Relaxed point defects in Nb2C (Pnma)

Each is one defect in a periodic cell, named by the atoms that it adds and removes. Nearby atoms may have rearranged, and its site needn't be the most stable one. Unless it was free, the lattice is the bulk crystal's, which may come from another functional.

One interstitial He atom (C24HeNb48), relaxed in r2SCAN with the lattice free:
73
Lattice="-0.002 0 9.9776 0.001 9.2879 -4.9888 -10.98 0 -4.9866" pbc="T T T"
Nb -8.739 6.954 -6.318
Nb -5.987 8.511 -6.263
C -9.596 8.484 -5.071
C -9.604 2.319 -5.013
C -9.609 5.407 -5.042
Nb -7.726 2.319 -3.818
Nb -7.723 5.413 -3.821
Nb -10.476 6.948 -3.77
Nb -7.708 8.504 -3.822
Nb -10.468 0.765 -3.746
Nb -10.468 3.874 -3.746
Nb -5 3.877 -3.729
Nb -2.229 5.418 -3.675
Nb -4.984 6.963 -3.727
Nb -2.237 8.507 -3.671
C -6.857 0.771 -2.544
C -6.857 3.868 -2.544
C -4.124 5.416 -2.456
C -6.85 6.96 -2.547
C -4.125 8.509 -2.45
C -4.152 2.319 -2.449
Nb -8.736 0.772 -1.332
Nb -5.994 2.319 -1.277
Nb -8.736 3.867 -1.332
Nb -5.988 5.416 -1.274
Nb -8.74 6.973 -1.329
Nb -5.989 8.51 -1.275
Nb -3.249 0.774 -1.191
Nb -3.249 3.864 -1.191
Nb -0.496 5.407 -1.225
Nb -3.254 6.961 -1.179
Nb -0.51 8.494 -1.247
Nb -0.508 2.319 -1.094
C -9.616 2.319 -0.054
C -9.597 5.443 -0.082
C -9.61 8.52 -0.053
C -1.363 6.957 0.04
C -1.374 0.764 0.082
C -1.374 3.874 0.082
Nb -10.424 0.675 1.162
Nb -7.726 2.319 1.168
Nb -10.424 3.964 1.162
Nb -7.709 5.422 1.167
Nb -10.477 6.979 1.219
Nb -7.724 8.513 1.168
Nb -4.985 0.771 1.263
Nb -2.243 2.319 1.339
Nb -4.985 3.868 1.263
Nb -2.238 5.419 1.318
Nb -4.985 6.964 1.262
Nb -2.23 8.508 1.314
C -6.854 0.77 2.439
C -6.854 3.869 2.439
C -6.851 6.967 2.441
C -4.135 2.319 2.54
C -4.126 5.417 2.538
C -4.125 8.511 2.533
Nb -8.747 0.776 3.659
Nb -6 2.319 3.713
Nb -8.747 3.863 3.659
Nb -5.99 5.417 3.714
Nb -0.511 5.433 3.742
Nb -3.26 0.771 3.811
Nb -0.502 2.319 3.76
Nb -3.26 3.868 3.811
Nb -3.255 6.966 3.81
Nb -0.497 8.52 3.763
C -1.354 0.768 5.03
C -1.354 3.871 5.03
C -1.364 6.97 5.029
Nb -5.002 0.761 6.249
Nb -2.375 2.319 6.235
He -0.458 2.319 6.955

One interstitial F atom (C24FNb48), relaxed in r2SCAN with the lattice free:
73
Lattice="-0.0039 0 9.9997 0.0019 9.3002 -4.9998 -10.985 0 -4.9955" pbc="T T T"
Nb -8.751 6.956 -6.292
Nb -5.969 8.496 -6.249
C -9.612 2.317 -5.078
C -9.618 5.405 -5.024
C -9.629 8.496 -5.003
Nb -10.485 0.763 -3.93
Nb -7.727 2.31 -3.791
Nb -10.484 3.861 -3.763
Nb -7.725 5.407 -3.799
Nb -7.72 8.511 -3.798
Nb -4.992 3.867 -3.705
Nb -10.472 6.94 -3.733
Nb -4.993 6.961 -3.704
Nb -2.251 8.517 -3.672
Nb -2.238 5.431 -3.646
C -6.816 0.763 -2.521
C -6.857 3.863 -2.521
C -6.855 6.96 -2.524
C -4.119 2.316 -2.44
C -4.132 5.411 -2.429
C -4.129 8.511 -2.433
F -10.518 0.763 -1.927
Nb -8.753 3.87 -1.292
Nb -8.746 6.962 -1.305
Nb -8.561 0.763 -1.198
Nb -3.25 0.763 -1.167
Nb -5.971 2.33 -1.249
Nb -0.516 2.328 -1.243
Nb -3.258 3.864 -1.158
Nb -5.997 5.414 -1.248
Nb -0.509 5.403 -1.2
Nb -3.273 6.957 -1.155
Nb -0.568 8.402 -1.155
Nb -5.992 8.512 -1.249
C -9.614 8.509 -0.078
C -1.37 0.763 0.02
C -9.631 2.33 -0.003
C -9.62 5.421 -0.024
C -1.37 3.854 0.065
C -1.393 6.915 0.113
Nb -7.722 2.315 1.202
Nb -7.727 5.418 1.201
Nb -10.486 6.965 1.237
Nb -7.728 8.516 1.209
Nb -10.481 0.763 1.257
Nb -4.986 0.763 1.291
Nb -2.253 2.309 1.328
Nb -10.474 3.886 1.267
Nb -4.995 3.865 1.296
Nb -4.994 6.958 1.294
Nb -2.245 8.508 1.345
Nb -2.24 5.395 1.354
C -6.847 0.763 2.474
C -6.857 3.866 2.476
C -6.859 6.962 2.479
C -4.131 2.315 2.567
C -4.134 5.415 2.57
C -4.121 8.51 2.56
Nb -8.734 0.763 3.67
Nb -8.748 3.864 3.695
Nb -3.247 0.763 3.838
Nb -5.994 2.313 3.751
Nb -0.57 2.424 3.844
Nb -3.275 3.868 3.845
Nb -5.999 5.412 3.752
Nb -0.511 5.423 3.799
Nb -3.26 6.961 3.841
Nb -0.518 8.497 3.757
C -1.363 0.763 5.081
C -1.395 3.911 5.113
C -1.372 6.972 5.065
Nb -4.986 0.763 6.296
Nb -2.247 2.318 6.345

One interstitial Be atom (BeC24Nb48), relaxed in r2SCAN with the lattice free:
73
Lattice="-0.0112 0 9.9801 0.0056 9.309 -4.9901 -10.9868 0 -4.9777" pbc="T T T"
Nb -8.743 6.975 -6.282
Nb -5.995 8.52 -6.218
C -9.623 2.325 -5.02
C -9.619 5.426 -5.013
C -9.616 8.529 -5.011
Nb -7.739 2.325 -3.801
Nb -7.741 5.435 -3.783
Nb -7.732 8.525 -3.792
Nb -10.482 0.775 -3.743
Nb -10.482 3.874 -3.743
Nb -2.221 5.441 -3.665
Nb -10.48 6.977 -3.74
Nb -4.992 6.981 -3.699
Nb -2.225 8.529 -3.668
Nb -5.035 3.945 -3.614
C -6.885 0.773 -2.491
C -6.885 3.876 -2.491
C -6.857 6.988 -2.508
C -4.139 2.325 -2.404
C -4.109 5.449 -2.402
C -4.135 8.512 -2.45
Nb -8.752 0.769 -1.293
Nb -8.752 3.88 -1.293
Nb -8.749 6.983 -1.292
Nb -5.992 8.532 -1.252
Nb -3.253 0.776 -1.163
Nb -6.014 2.325 -1.232
Nb -0.497 2.325 -1.213
Nb -3.253 3.873 -1.163
Nb -6.001 5.439 -1.228
Nb -0.496 5.426 -1.218
Nb -3.252 6.979 -1.155
Nb -0.48 8.513 -1.222
C -9.623 2.325 -0.024
C -9.622 5.429 -0.021
C -9.625 8.532 -0.023
C -1.359 0.772 0.054
C -1.359 3.878 0.054
C -1.355 6.976 0.056
Nb -10.481 0.769 1.247
Nb -7.739 2.325 1.193
Nb -10.481 3.88 1.247
Nb -7.737 5.433 1.198
Nb -7.746 8.523 1.207
Nb -4.987 0.768 1.286
Nb -2.236 2.325 1.319
Nb -4.987 3.881 1.286
Nb -2.231 5.429 1.322
Nb -10.486 6.982 1.251
Nb -4.998 6.978 1.291
Nb -2.227 8.517 1.325
C -6.874 0.756 2.446
C -6.874 3.893 2.446
C -4.118 2.325 2.547
C -4.141 5.446 2.541
C -6.863 6.97 2.482
C -4.114 8.509 2.588
Nb -8.762 0.771 3.694
Nb -6.057 2.325 3.68
Nb -8.762 3.879 3.694
Nb -5.997 5.426 3.738
Nb -3.169 0.722 3.756
Nb -0.487 2.325 3.768
Nb -3.169 3.927 3.756
Nb -0.485 5.445 3.769
Nb -3.257 6.979 3.835
Nb -0.502 8.532 3.773
C -1.345 0.765 5.046
Be -4.185 2.325 5.009
C -1.345 3.884 5.046
C -1.361 6.983 5.046
Nb -2.234 2.325 6.305
Nb -5.047 0.704 6.366

One interstitial N atom (C24NNb48), relaxed in r2SCAN with the lattice free:
73
Lattice="0.0159 0 9.9694 -0.008 9.2985 -4.9847 -10.9446 0 4.9672" pbc="T T T"
C -4.113 8.519 -2.442
Nb -5.972 8.516 -1.259
Nb -0.502 5.42 -1.223
Nb -3.243 6.969 -1.177
Nb -0.494 8.522 -1.224
C -9.599 8.52 -0.052
C -1.374 3.873 0.041
C -1.36 6.978 0.041
Nb -7.695 5.419 1.177
Nb -10.457 6.98 1.209
Nb -7.716 8.503 1.176
Nb -2.218 2.322 1.333
Nb -4.959 3.872 1.271
Nb -2.232 5.424 1.313
Nb -4.97 6.972 1.269
Nb -2.232 8.523 1.317
C -6.816 3.874 2.452
C -4.105 5.424 2.543
C -6.831 6.971 2.453
C -4.118 8.527 2.539
C -4.105 2.322 2.551
Nb -8.707 0.76 3.659
Nb -5.963 2.322 3.717
Nb -8.707 3.884 3.659
Nb -5.965 5.427 3.726
Nb -8.711 6.963 3.667
Nb -5.978 8.523 3.718
Nb -3.232 0.772 3.817
Nb -0.438 2.322 3.79
Nb -3.232 3.872 3.817
Nb -0.486 5.421 3.76
Nb -3.235 6.973 3.808
Nb -0.494 8.522 3.762
C -9.593 2.322 4.795
C -9.591 5.423 4.933
C -9.576 8.507 4.94
C -1.347 0.775 5.043
C -1.347 3.869 5.043
C -1.352 6.965 5.026
Nb -10.443 0.807 6.176
Nb -7.757 2.322 6.201
Nb -10.443 3.837 6.176
Nb -7.708 5.44 6.161
Nb -10.449 6.962 6.194
Nb -7.687 8.524 6.162
Nb -4.978 0.777 6.252
Nb -2.221 2.322 6.303
Nb -4.978 3.867 6.252
Nb -2.224 5.419 6.301
Nb -4.962 6.97 6.253
Nb -2.224 8.519 6.297
C -6.84 0.774 7.435
N -9.542 2.322 7.436
C -6.84 3.87 7.435
C -6.823 6.972 7.438
C -4.116 2.322 7.525
C -4.11 5.415 7.524
Nb -8.715 0.793 8.674
Nb -5.959 2.322 8.721
Nb -0.503 2.322 8.724
Nb -8.715 3.851 8.674
Nb -5.97 5.419 8.703
Nb -8.703 6.979 8.652
Nb -3.239 0.775 8.794
Nb -3.239 3.869 8.794
C -9.568 5.435 9.925
C -1.358 0.771 10.011
C -9.568 2.322 10.066
Nb -10.436 0.747 11.213
Nb -4.943 0.772 11.24
Nb -7.677 2.322 11.151
Nb -10.436 3.897 11.213
C -6.8 0.77 12.421
